Relaxed surfaces of Ce3La9N13 (R3)

Miller indices refer to the conventional cell with roughly a = 13.3 Å, c = 9.1 Å. A slab's termination, or an adsorbate's site, needn't be the most stable one. Unless it was free, the lattice is the bulk crystal's, which may come from another functional.

A (31-42) slab (12 Ce, 36 La and 52 N atoms), relaxed in r2SCAN with the first 26 atoms held:
100
Lattice="8.261 0 0 -1.6451 21.484 0 0 0 25.8551" pbc="T T F"
N 4.167 12.327 12.266
N 5.815 7.401 12.371
La 6.783 5.051 12.527
N 7.383 10.765 12.515
N -1.155 18.903 12.542
N 4.519 20.871 12.538
N 7.505 2.395 12.571
N 3.893 4.07 12.573
La 0.022 8.315 12.631
N 2.446 9.019 12.56
N 5.824 15.453 12.634
N 2.524 16.997 12.625
Ce 0.019 0.053 12.662
N 2.269 1.209 12.698
La 4.993 1.68 12.651
Ce 1.685 3.353 12.661
La 3.31 6.648 12.659
La 4.975 10.017 12.7
La 1.721 11.639 12.708
Ce 6.641 13.278 12.651
N 0.749 13.972 12.655
La 0.066 16.635 12.663
La 4.817 18.334 12.65
La 3.37 14.8 12.81
N 0.931 5.736 13.045
N 6.643 4.892 14.879
N 8.166 0.096 9.146
N 2.232 19.935 9.95
La 7.582 2.514 10.032
La 3.927 4.287 10.05
La 4.115 12.372 10.034
N 6.115 5.15 10.145
Ce 5.798 7.377 10.125
La 2.419 9 10.076
La 0.883 14.116 10.14
La 5.708 15.695 10.134
La -0.993 18.993 10.131
Ce 4.163 20.819 10.095
La 2.516 0.733 10.199
Ce -0.824 10.769 10.195
La 2.469 17.513 10.191
N 5.013 1.478 10.308
N 3.651 6.886 10.285
N -0.039 8.762 10.32
N 5.181 9.968 10.284
N 1.58 11.612 10.317
N 3.385 14.818 10.296
N 0.042 16.57 10.302
N 5.052 18.077 10.273
N 1.686 3.007 10.415
N 0.021 0.024 10.478
N 6.734 13.203 10.457
La -0.745 19.081 15.199
La 2.492 0.839 15.283
La 7.429 2.544 15.307
La 4.185 4.129 15.278
Ce 0.849 5.762 15.303
La 2.493 9.172 15.35
La 7.264 10.881 15.345
La 5.79 15.7 15.3
Ce 2.47 17.414 15.316
La 4.1 20.716 15.278
La 5.863 7.321 15.374
Ce 0.907 14.024 15.383
N -1.622 21.409 15.373
N 1.542 3.42 15.466
N 1.332 11.531 15.542
N 6.987 13.428 15.468
N 3.135 15.258 15.533
N 0.135 16.54 15.482
N 4.821 18.179 15.453
N 4.907 1.693 15.554
N 3.345 6.535 15.559
N 0.053 8.039 15.555
N 4.983 9.633 15.603
N 1.689 19.823 15.723
N 0.809 14.005 17.623
N 7.445 2.115 17.691
N 3.742 4.196 17.712
N 1.233 5.941 17.651
N 2.526 9.166 17.716
N 7.357 10.81 17.729
N 5.711 15.62 17.686
N 2.466 17.345 17.652
N -0.876 18.894 17.651
N 3.959 20.57 17.739
N 2.532 0.581 17.763
Ce 3.417 6.408 17.804
N 5.662 7.777 17.775
Ce 4.964 9.731 17.808
La 4.971 18.265 17.843
La 5.023 1.835 17.92
La 1.454 3.452 17.903
La 0.049 8.051 17.92
La 1.448 11.438 17.887
La 6.754 13.373 17.882
La 3.268 15.097 17.868
La 0.013 16.688 17.871
Ce 1.735 19.983 17.862
La -1.599 21.471 17.889

A (31-42) slab (12 Ce, 36 La and 52 N atoms), relaxed in r2SCAN with the first 50 atoms held:
100
Lattice="8.261 0 0 -1.6451 21.484 0 0 0 24.2572" pbc="T T F"
N 6.643 13.149 10.433
N 0.031 8.223 10.537
N 0.379 0.209 10.704
N 1.72 3.217 10.738
N 6.37 4.893 10.739
La 0.999 5.874 10.694
N 4.923 9.841 10.727
N 1.599 11.587 10.681
N 1.322 19.725 10.709
Ce 2.495 0.876 10.828
La 7.47 2.502 10.817
Ce 4.162 4.175 10.827
La 5.786 7.47 10.826
La 2.499 9.137 10.797
Ce 0.857 14.1 10.817
N 3.225 14.795 10.822
N 0.04 16.275 10.8
La 2.542 17.457 10.829
N 5.001 17.819 10.792
La -0.967 19.157 10.817
N 4.745 2.031 10.865
La -0.809 10.839 10.867
La 4.198 12.461 10.874
La 5.846 15.622 10.976
N 3.407 6.558 11.212
N 0.859 5.714 13.045
N 2.507 0.788 13.15
N 7.399 2.406 13.34
N 4.075 4.151 13.294
N 3.798 12.29 13.321
N 1.211 14.258 13.317
La 1.83 19.922 13.307
La 0.002 0.035 13.438
La 4.975 1.702 13.41
Ce 3.333 6.665 13.43
N 5.702 7.359 13.434
N 2.516 8.84 13.413
La 5.019 10.022 13.442
N -0.784 10.384 13.404
La 1.509 11.721 13.43
Ce 3.327 14.924 13.441
La 0.04 16.551 13.43
N 2.552 17.266 13.35
Ce 4.993 18.223 13.44
N -1.06 18.941 13.352
La 1.667 3.404 13.479
La 6.674 5.026 13.487
N 5.577 16.08 13.477
La 0.062 8.187 13.589
N 4.239 20.607 13.824
N 4.661 20.655 8.137
La 1.701 3.45 8.21
La 6.434 5.092 8.216
La 4.915 9.83 8.224
La 6.61 13.214 8.191
Ce 8.232 0.102 8.313
Ce 0.008 8.362 8.304
Ce 1.708 11.61 8.335
La 3.363 14.939 8.267
La -0.047 16.52 8.28
La 4.962 18.28 8.329
La 1.524 19.808 8.325
La 4.971 1.576 8.408
N 7.484 2.182 8.4
N 0.443 5.472 8.362
N 6.217 7.718 8.383
N 2.343 9.569 8.429
N -0.677 10.612 8.382
N 4.01 12.336 8.405
N 5.848 15.578 8.415
N 2.506 17.262 8.434
N -0.738 18.85 8.405
N 2.473 0.65 8.513
N 4.179 3.781 8.54
N 0.935 13.968 8.595
N 3.327 14.782 15.703
N 1.567 19.598 15.731
N 3.766 6.837 15.842
N 1.515 11.476 15.828
La 4.22 12.419 15.819
N -0.05 16.367 15.831
N 4.928 18.092 15.775
N 5.002 1.277 15.943
N 1.626 2.785 15.865
N 6.184 4.662 15.854
Ce 5.801 7.512 15.948
N -0.502 8.621 15.936
N 4.82 9.832 15.854
Ce -0.819 10.815 15.871
La 5.784 15.719 15.878
N 6.47 21.255 15.92
La 3.976 4.331 16.005
La 2.548 9.071 16.003
La 0.773 14.037 15.956
La 2.51 17.408 15.979
La -0.816 19.003 15.964
Ce 4.245 20.721 15.977
La 2.551 0.77 16.11
La 7.451 2.611 16.058
N 6.7 12.913 16.059

A (10-11) slab (6 Ce, 18 La and 26 N atoms), relaxed in r2SCAN with the first 17 atoms held:
50
Lattice="8.261 0 0 -2.4765 7.8811 0 0 0 29.2361" pbc="T T F"
La 6.674 1.249 12.042
Ce 3.333 2.814 12.532
N 5.702 3.468 12.766
La 0.062 4.197 13.186
N 2.516 4.872 13.236
La 5.019 5.977 13.656
N -0.784 6.331 13.741
La 1.509 7.585 14.208
N 6.275 0.276 14.294
N 3.687 2.134 14.942
Ce 5.803 2.722 15.28
N -0.208 3.8 15.697
La 2.517 4.26 15.809
N 5.028 4.961 15.971
Ce -0.791 5.835 16.373
N 1.417 6.541 16.528
La 4.307 7.482 16.81
N 6.285 5.821 8.183
Ce 0.012 6.409 8.272
La 4.814 7.61 8.662
N 2.255 7.225 8.763
N 1.885 0.53 9.119
Ce 4.196 1.362 9.42
N 6.509 1.942 9.667
La 0.914 2.803 9.707
La 5.865 4.431 10.096
N 3.36 3.423 10.33
N 0.087 5.301 10.284
La 2.504 5.935 10.861
N 4.907 6.754 10.987
La -0.851 7.587 11.493
N 4.063 0.594 11.647
N 0.934 2.125 11.85
La 3.274 1.066 17.422
N 0.888 0.074 17.517
N 5.841 1.775 17.545
La 0.047 2.662 17.977
N 2.506 3.364 18.223
La 4.948 4.256 18.64
N -0.838 4.987 18.854
N 4.425 6.695 19.116
La 1.582 5.736 19.306
Ce -1.658 7.384 19.597
N 3.087 0.199 19.698
La 5.781 0.826 20.123
N -0.101 1.64 20.279
N 5.103 2.976 20.636
La 2.618 2.524 20.787
N 1.331 4.375 21.129
La -0.825 3.748 21.264

A (21-31) slab (9 Ce, 27 La and 39 N atoms), relaxed in r2SCAN with the first 27 atoms held:
75
Lattice="8.261 0 0 0.8314 14.2895 0 0 0 27.0986" pbc="T T F"
Ce 3.333 8.469 11.422
N 4.075 5.973 11.748
La 6.674 6.867 11.778
N 7.399 4.265 12.112
La 1.667 5.271 12.067
N 2.507 2.639 12.221
La 4.975 3.585 12.31
La 8.263 1.952 12.643
La 3.475 0.358 12.805
N 1.417 13.691 13.029
N 5.884 1.126 13.189
Ce 7.47 13.002 13.247
N 5.028 12.044 13.334
La 2.517 11.356 13.543
N 8.053 10.901 13.675
N 3.687 9.08 13.851
Ce 5.803 9.758 13.851
N 6.275 7.146 14.215
La 3.986 6.607 14.425
N 1.693 5.288 14.645
La 7.495 4.938 14.748
N 4.993 3.771 14.936
N 3.335 0.631 15.146
N 8.179 2.32 15.228
La 2.538 3.162 15.228
Ce 5.81 1.636 15.35
N 7.383 13.43 15.676
La 3.755 13.415 7.791
La 7.536 11.768 8.142
N 1.688 12.49 8.141
N 4.791 11.393 8.32
La 2.494 10.234 8.454
N 8.211 9.62 8.665
La 5.812 8.648 8.753
La 0.854 7.023 8.984
N 3.419 7.868 9.176
N 6.526 6.365 9.312
Ce 4.141 5.561 9.434
N 1.788 4.703 9.611
La 7.368 3.798 9.657
N 4.77 3.562 9.86
Ce 2.5 2.401 9.981
N 3.72 14.116 9.969
N 0.41 1.831 10.142
La 1.363 13.6 10.339
N 7.445 12.157 10.428
La 4.976 11.805 10.732
N 2.561 10.509 10.886
N 5.686 9.14 11.106
N 0.934 7.509 11.157
La 8.307 10.003 11.196
La 0.873 0.002 15.624
N 2.425 11.8 15.98
La 4.952 12.697 15.952
N 5.785 10.038 16.142
La 8.227 11.041 16.237
La 3.264 9.354 16.648
N 3.808 6.673 16.834
N 7.364 5.209 17.133
Ce 1.679 6.062 17.053
La 6.767 7.774 17.051
N 0.945 8.517 17.23
N 2.103 4.014 17.43
La 5.042 4.451 17.466
N 6.148 2.26 17.579
Ce 8.287 2.78 17.688
N 0.418 0.574 17.932
N 5.123 12.785 18.334
La 7.291 13.975 18.359
La 2.534 12.606 18.597
N 8.461 11.655 18.651
N 3.056 10.275 18.862
N 7.055 8.871 19.119
La 5.54 10.66 19.148
Ce 0.811 9.518 19.246

A (12-32) slab (12 Ce, 36 La and 52 N atoms), relaxed in r2SCAN with the first 37 atoms held:
100
Lattice="9.7761 0 0 -4.1855 15.1041 0 0 0 27.9883" pbc="T T F"
N 8.319 4.998 11.837
La 0.068 7.253 11.774
La 7.001 2.873 12.188
N 4.64 10.134 12.159
N 5.409 0.762 12.255
N 2.156 5.84 12.316
La 3.42 8.159 12.587
La 0.035 13.556 12.676
N 9.133 1.502 12.896
N -0.986 11.206 12.949
La 0.762 3.885 12.957
La 7.007 9.378 13.093
La 3.692 14.436 13.34
N 5.416 6.789 13.376
Ce 4.241 4.803 13.64
N 2.086 12.212 13.577
N 2.805 2.608 13.723
N -0.953 8.091 13.88
Ce 0.74 10.167 13.888
La 1.443 0.411 14.101
La 7.788 5.785 14.389
N 6.169 3.57 14.564
Ce 4.236 11.122 14.616
N 2.94 9.327 14.81
N 5.499 13.309 14.754
La 4.956 1.38 14.914
N -0.754 14.229 14.978
N -0.248 4.262 15.3
La -2.073 12.104 15.328
N 6.111 9.994 15.395
N 2.859 15.072 15.456
La 8.309 2.286 15.728
La 4.923 7.683 15.816
N 0.06 10.733 16.036
N 3.902 5.333 16.089
La 1.464 13.116 16.097
La 2.119 3.506 16.233
La 1.302 11.779 7.946
La 2.147 1.846 8.17
Ce -1.164 7.733 8.467
N 0.179 9.885 8.486
La 4.957 13.16 8.499
N 0.851 0.05 8.708
N 7.505 6.048 8.776
N 3.251 10.977 8.841
La 2.247 8.634 9.113
N 3.791 0.885 9.317
N 0.582 6.712 9.344
N -3.229 11.94 9.334
La -0.829 4.332 9.533
La -1.634 13.851 9.777
La 6.215 0.35 9.87
La 5.55 9.837 9.921
N 0.62 12.49 10.04
N 7.904 2.094 10.075
N 1.48 2.946 10.144
La 2.857 5.28 10.245
N 4.094 7.549 10.212
N -1.989 8.613 10.485
Ce -0.574 10.555 10.543
N 3.891 14.1 10.497
Ce -0.115 0.9 10.709
La 6.189 6.28 10.835
La 2.898 11.742 11.192
N 1.249 9.467 11.4
Ce 3.476 1.891 11.471
N 4.701 4.146 11.531
N 2.241 0.015 11.801
La -1.252 8.574 16.492
N 0.509 0.998 16.575
Ce 4.929 14.052 16.776
N 7.017 6.364 16.855
Ce 5.64 4.206 17.14
N 3.52 11.932 17.09
N 3.986 2.295 17.257
La 2.146 9.629 17.366
La -1.219 15.039 17.667
N 7.871 3.452 17.791
N -2.866 12.9 17.804
Ce -0.706 5.251 17.893
N 0.577 7.543 17.868
N 4.257 8.261 18.005
La 5.59 10.55 18.227
La 2.838 6.245 18.252
N 0.631 13.381 18.292
N 1.503 3.943 18.515
N -2.015 9.23 18.713
La -0.693 11.575 18.814
La -0.15 1.812 18.93
N 4.669 4.937 18.998
N 4.534 14.592 19.027
La 6.267 7.017 19.211
N 0.991 10.141 19.405
La 2.85 12.77 19.393
La 3.327 2.91 19.507
N 1.789 0.642 19.594
N -1.324 6.394 19.689
Ce -0.202 8.267 19.783
N 5.021 11.953 20.045
Ce -3.542 13.653 19.966
